Relaxed surfaces of Ba3Lu2O5Cl2 (I4/mmm)

Miller indices refer to the conventional cell with roughly a = 4.3 Å, c = 24.7 Å. A slab's termination, or an adsorbate's site, needn't be the most stable one. Unless it was free, the lattice is the bulk crystal's, which may come from another functional.

A (001) slab (3 Ba, 2 Cl, 2 Lu and 5 O atoms), relaxed in r2SCAN:
12
Lattice="4.3541 0 0 0 4.3541 0 0 0 25.9068" pbc="T T F"
Cl 0 0 7.901
Ba 2.177 2.177 8.985
O 2.177 0 10.614
O 0 2.177 10.614
Lu 0 0 10.875
O 0 0 12.953
Ba 2.177 2.177 12.953
Lu 0 0 15.032
O 2.177 0 15.292
O 0 2.177 15.292
Ba 2.177 2.177 16.922
Cl 0 0 18.006
